Relaxed structures: Fd-3m ZnAl2S4(111) on P63/mmc Zr2N2S(0001)

2 cells of ZnAl2S4(111) on 8 of Zr2N2S(0001), with [1-10] along [11-20]; the film is strained by +2.3% and +2.3% in the plane and −1.1% along its normal. The learned potential PET-MAD placed the film on the substrate, for up to three pairs of terminations. DFT then relaxed up to 6 Å on each side of the interface, with the rest of the substrate held and the rest of the film rigid, and the same atoms of each slab alone.

The interface (32 Al, 64 N, 96 S, 16 Zn and 64 Zr atoms), relaxed in r2SCAN+rVV10:
272
Lattice="7.2234 0 0 0 12.5114 0 0 0 60.48" pbc="T T F"
N 1.808 1.052 6.699
N 5.42 1.052 6.699
N 0.003 4.18 6.699
N 3.614 4.18 6.699
N 1.808 7.308 6.699
N 5.42 7.308 6.699
N 0.003 10.436 6.699
N 3.614 10.436 6.699
Zr 0.002 2.092 7.238
Zr 3.614 2.092 7.238
Zr 1.808 5.22 7.238
Zr 5.42 5.22 7.238
Zr 0.002 8.348 7.238
Zr 3.614 8.348 7.238
Zr 1.808 11.476 7.238
Zr 5.42 11.476 7.238
S 0 0.002 9.111
S 3.612 0.002 9.111
S 1.806 3.13 9.111
S 5.418 3.13 9.111
S 0 6.258 9.111
S 3.612 6.258 9.111
S 1.806 9.386 9.111
S 5.418 9.386 9.111
Zr 3.609 2.085 11.007
Zr 7.221 2.085 11.007
Zr 1.803 5.213 11.007
Zr 5.415 5.213 11.007
Zr 3.609 8.341 11.007
Zr 7.221 8.341 11.007
Zr 1.803 11.469 11.007
Zr 5.415 11.469 11.007
N 1.806 1.043 11.443
N 5.418 1.043 11.443
N 0 4.17 11.443
N 3.612 4.17 11.443
N 1.806 7.298 11.443
N 5.418 7.298 11.443
N 0 10.426 11.443
N 3.612 10.426 11.443
N 0 2.085 13.184
N 3.612 2.085 13.184
N 1.806 5.213 13.184
N 5.418 5.213 13.184
N 0 8.341 13.184
N 3.612 8.341 13.184
N 1.806 11.469 13.184
N 5.418 11.469 13.184
Zr 1.806 1.043 13.629
Zr 5.418 1.043 13.629
Zr 0 4.17 13.629
Zr 3.612 4.17 13.629
Zr 1.806 7.298 13.629
Zr 5.418 7.298 13.629
Zr 0 10.426 13.629
Zr 3.612 10.426 13.629
S 0 0 15.524
S 3.612 0 15.524
S 1.806 3.128 15.524
S 5.418 3.128 15.524
S 0 6.256 15.524
S 3.612 6.256 15.524
S 1.806 9.383 15.524
S 5.418 9.383 15.524
Zr 1.806 1.043 17.419
Zr 5.418 1.043 17.419
Zr 0 4.17 17.419
Zr 3.612 4.17 17.419
Zr 1.806 7.298 17.419
Zr 5.418 7.298 17.419
Zr 0 10.426 17.419
Zr 3.612 10.426 17.419
N 0 2.085 17.864
N 3.612 2.085 17.864
N 1.806 5.213 17.864
N 5.418 5.213 17.864
N 0 8.341 17.864
N 3.612 8.341 17.864
N 1.806 11.469 17.864
N 5.418 11.469 17.864
N 1.806 1.043 19.605
N 5.418 1.043 19.605
N 0 4.17 19.605
N 3.612 4.17 19.605
N 1.806 7.298 19.605
N 5.418 7.298 19.605
N 0 10.426 19.605
N 3.612 10.426 19.605
Zr 0 2.085 20.05
Zr 3.612 2.085 20.05
Zr 1.806 5.213 20.05
Zr 5.418 5.213 20.05
Zr 0 8.341 20.05
Zr 3.612 8.341 20.05
Zr 1.806 11.469 20.05
Zr 5.418 11.469 20.05
S 0 0 21.945
S 3.612 0 21.945
S 1.806 3.128 21.945
S 5.418 3.128 21.945
S 0 6.256 21.945
S 3.612 6.256 21.945
S 1.806 9.383 21.945
S 5.418 9.383 21.945
Zr 0 2.085 23.84
Zr 3.612 2.085 23.84
Zr 1.806 5.213 23.84
Zr 5.418 5.213 23.84
Zr 0 8.341 23.84
Zr 3.612 8.341 23.84
Zr 1.806 11.469 23.84
Zr 5.418 11.469 23.84
N 1.806 1.043 24.284
N 5.418 1.043 24.284
N 0 4.17 24.284
N 3.612 4.17 24.284
N 1.806 7.298 24.284
N 5.418 7.298 24.284
N 0 10.426 24.284
N 3.612 10.426 24.284
N 0 2.101 26.009
N 3.612 2.084 26.032
N 1.815 5.213 26.033
N 5.409 5.213 26.032
N 0 8.342 26.024
N 3.612 8.328 26.033
N 1.816 11.467 26.011
N 5.407 11.467 26.011
Zr 1.795 1.046 26.437
Zr 5.428 1.046 26.437
Zr 0 10.429 26.446
Zr 0 4.188 26.49
Zr 3.612 4.172 26.479
Zr 1.797 7.296 26.489
Zr 5.426 7.296 26.489
Zr 3.612 10.411 26.467
S 0 12.509 28.237
S 1.785 3.131 28.376
S 5.438 3.132 28.376
S 0 6.27 28.373
S 3.611 6.26 28.433
S 1.832 9.4 28.373
S 5.391 9.4 28.373
S 3.611 12.438 28.371
Zr 1.838 1.047 30.046
Zr 5.384 1.048 30.045
Zr 0 10.339 30.051
Zr 3.611 4.224 30.371
Zr 1.834 7.269 30.362
Zr 5.388 7.269 30.362
Zr 7.223 4.13 30.481
Zr 3.611 10.448 30.543
N 3.611 2.046 30.719
N 1.766 5.195 30.703
N 5.456 5.195 30.703
N 3.611 8.451 30.707
N 7.223 1.749 30.785
N -0.001 8.342 30.753
N 1.566 11.588 30.772
N 5.657 11.589 30.773
Al 7.222 12.495 31.974
Zn 3.611 2.027 32.732
Zn -0.001 8.346 32.808
S 1.939 7.224 33.14
S 5.283 7.224 33.14
S 7.222 4.109 33.218
S 3.611 4.265 33.153
S 3.612 10.467 33.243
S 1.669 0.943 33.37
S 5.552 0.944 33.37
S 7.223 10.582 33.364
Al 1.802 5.205 34.463
Al 5.42 5.205 34.463
Al 3.611 8.321 34.468
Al -0.001 2.122 34.657
Al 1.832 11.435 34.665
Al 5.39 11.436 34.665
S 3.61 6.24 35.775
S -0.001 6.067 35.892
S 1.969 9.423 35.943
S 5.252 9.424 35.944
S 0 12.501 35.898
S 1.674 3.231 35.952
S 5.548 3.23 35.95
S 3.611 12.339 35.999
Zn 3.611 2.106 36.691
Zn 7.222 8.299 36.668
Al 7.222 4.157 37.428
Al 3.61 10.412 37.428
Zn 3.612 6.243 38.17
Zn 0 12.499 38.17
S 7.219 2.233 38.908
S 1.67 5.121 38.911
S 5.554 5.114 38.908
S 3.607 8.489 38.908
S 1.942 11.37 38.908
S 5.282 11.377 38.911
S 3.61 2.07 39.008
S 7.222 8.325 39.008
Al 1.804 3.113 40.279
Al 5.418 3.113 40.279
Al 7.222 6.241 40.279
Al 1.806 9.368 40.279
Al 5.416 9.368 40.279
Al 3.611 12.496 40.279
S 0 4.157 41.549
S 3.612 10.413 41.549
S 1.939 1.104 41.645
S 5.277 1.114 41.648
S 3.615 3.993 41.647
S 1.665 7.369 41.648
S 5.551 7.36 41.645
S 0.003 10.249 41.647
Zn 3.606 6.239 42.387
Zn 7.218 12.495 42.387
Al 3.61 2.071 43.128
Al 7.222 8.327 43.128
Zn 0 4.158 43.87
Zn 3.612 10.413 43.87
S 3.607 0.148 44.608
S 1.942 3.029 44.608
S 5.282 3.036 44.611
S 7.219 6.404 44.608
S 1.67 9.292 44.611
S 5.554 9.285 44.608
S 3.61 6.24 44.708
S 7.222 12.496 44.708
Al 1.806 1.028 45.979
Al 5.416 1.028 45.979
Al 3.611 4.155 45.979
Al 1.804 7.283 45.979
Al 5.418 7.283 45.979
Al 7.222 10.411 45.979
S 3.612 2.072 47.249
S 0 8.327 47.249
S 0.003 1.908 47.347
S 1.939 5.274 47.345
S 5.277 5.284 47.348
S 3.615 8.163 47.347
S 1.665 11.54 47.348
S 5.551 11.53 47.345
Zn 7.218 4.154 48.087
Zn 3.606 10.41 48.087
Al 3.61 6.242 48.828
Al 7.222 12.497 48.828
Zn 3.603 2.139 49.535
Zn 0.005 8.273 49.523
S 1.665 0.989 50.282
S 5.552 1.003 50.272
S 3.607 4.328 50.311
S 1.906 7.17 50.292
S 5.319 7.179 50.28
S 0.011 10.526 50.261
S 7.209 4.161 50.441
S 3.618 10.396 50.477
Al 3.609 8.13 51.584
Al 1.712 11.567 51.588
Al 5.53 11.571 51.577
Al 0 2.095 51.796
Al 1.807 5.143 51.823
Al 5.403 5.155 51.828
S 0.006 12.453 52.945
S 3.596 6.278 52.979
Zn 3.613 2.401 53.073
S 1.614 3.18 53.144
S 5.614 3.187 53.149
S 1.844 9.424 53.066
S 5.369 9.435 53.064
S 3.629 12.454 53.064
S 7.223 5.966 53.177
Zn 7.217 8.089 53.269
Al 3.599 10.439 53.82

The strained slab of Fd-3m ZnAl2S4(111) alone (32 Al, 64 S and 16 Zn atoms), relaxed in r2SCAN+rVV10:
112
Lattice="7.2234 0 0 0 12.5114 0 0 0 34.56" pbc="T T F"
Al 7.222 12.471 6.583
Zn 3.61 2.291 7.122
S 3.609 4.418 7.227
S 1.754 0.979 7.306
S 5.465 0.978 7.307
S 1.997 7.223 7.254
S 5.22 7.223 7.254
S 7.221 10.457 7.32
S 7.221 4.14 7.41
Zn 7.22 8.015 7.368
S 3.61 10.44 7.452
Al 1.797 5.248 8.581
Al 5.421 5.247 8.581
Al 3.609 8.302 8.615
Al 7.221 2.267 8.804
Al 1.909 11.344 8.803
Al 5.31 11.344 8.803
S 7.221 12.508 9.919
S 3.61 6.238 9.966
S 1.699 3.215 10.106
S 5.519 3.215 10.104
S 7.221 6.071 10.077
S 1.94 9.413 10.128
S 5.277 9.414 10.13
S 3.609 12.379 10.128
Zn 3.609 2.117 10.869
Zn 7.221 8.268 10.857
Al 7.22 4.16 11.575
Al 3.608 10.416 11.575
Zn 3.61 6.247 12.317
Zn 7.222 12.502 12.317
S 7.217 2.237 13.054
S 1.668 5.125 13.057
S 5.552 5.118 13.055
S 3.605 8.493 13.054
S 1.94 11.374 13.055
S 5.28 11.38 13.057
S 3.608 2.073 13.155
S 7.22 8.329 13.155
Al 1.802 3.116 14.426
Al 5.415 3.116 14.426
Al 7.22 6.244 14.426
Al 1.804 9.372 14.426
Al 5.414 9.372 14.426
Al 3.608 12.5 14.426
S 7.222 4.16 15.695
S 3.61 10.416 15.695
S 1.937 1.107 15.792
S 5.275 1.117 15.794
S 3.612 3.997 15.793
S 1.663 7.373 15.794
S 5.548 7.363 15.792
S 0.001 10.252 15.793
Zn 3.604 6.243 16.534
Zn 7.216 12.499 16.534
Al 3.608 2.075 17.275
Al 7.22 8.331 17.275
Zn 7.222 4.161 18.017
Zn 3.61 10.417 18.017
S 3.605 0.152 18.754
S 1.94 3.033 18.755
S 5.28 3.04 18.757
S 7.217 6.407 18.754
S 1.668 9.295 18.757
S 5.552 9.289 18.755
S 3.608 6.244 18.855
S 7.22 12.499 18.855
Al 1.804 1.031 20.126
Al 5.414 1.031 20.126
Al 3.608 4.159 20.126
Al 1.802 7.287 20.126
Al 5.415 7.287 20.126
Al 7.22 10.415 20.126
S 3.61 2.075 21.395
S 7.222 8.331 21.395
S 0.001 1.911 21.493
S 1.937 5.278 21.492
S 5.275 5.288 21.494
S 3.612 8.167 21.493
S 1.663 11.543 21.494
S 5.548 11.534 21.492
Zn 7.216 4.158 22.234
Zn 3.604 10.413 22.234
Al 3.608 6.245 22.975
Al 7.22 12.501 22.975
Zn 3.601 2.143 23.682
Zn 0.003 8.277 23.67
S 1.663 0.992 24.429
S 5.55 1.006 24.419
S 1.904 7.174 24.439
S 5.317 7.183 24.427
S 0.008 10.53 24.408
S 3.605 4.331 24.457
S 7.207 4.165 24.588
S 3.616 10.4 24.624
Al 3.607 8.133 25.731
Al 1.709 11.57 25.734
Al 5.528 11.575 25.724
Al 7.221 2.099 25.942
Al 1.805 5.147 25.97
Al 5.401 5.159 25.974
S 3.594 6.282 27.126
S 0.004 12.457 27.091
Zn 3.611 2.405 27.22
S 1.842 9.427 27.212
S 5.367 9.439 27.211
S 3.627 12.458 27.211
S 1.612 3.183 27.291
S 5.612 3.191 27.295
S 7.22 5.97 27.324
Zn 7.215 8.092 27.416
Al 3.597 10.443 27.966
